Relaxed crystal structures

Ga4SnSb2S (I-42m), relaxed in r2SCAN+rVV10:
{"group": "I-42m", "cell": {"a": 5.972, "c": 11.912}, "sites": [["Ga", "8i", 0.2388, 0.2388, 0.381], ["Sn", "2a", 0, 0, 0], ["Sb", "4d", 0, 0.5, 0.25], ["S", "2b", 0, 0, 0.5]]}
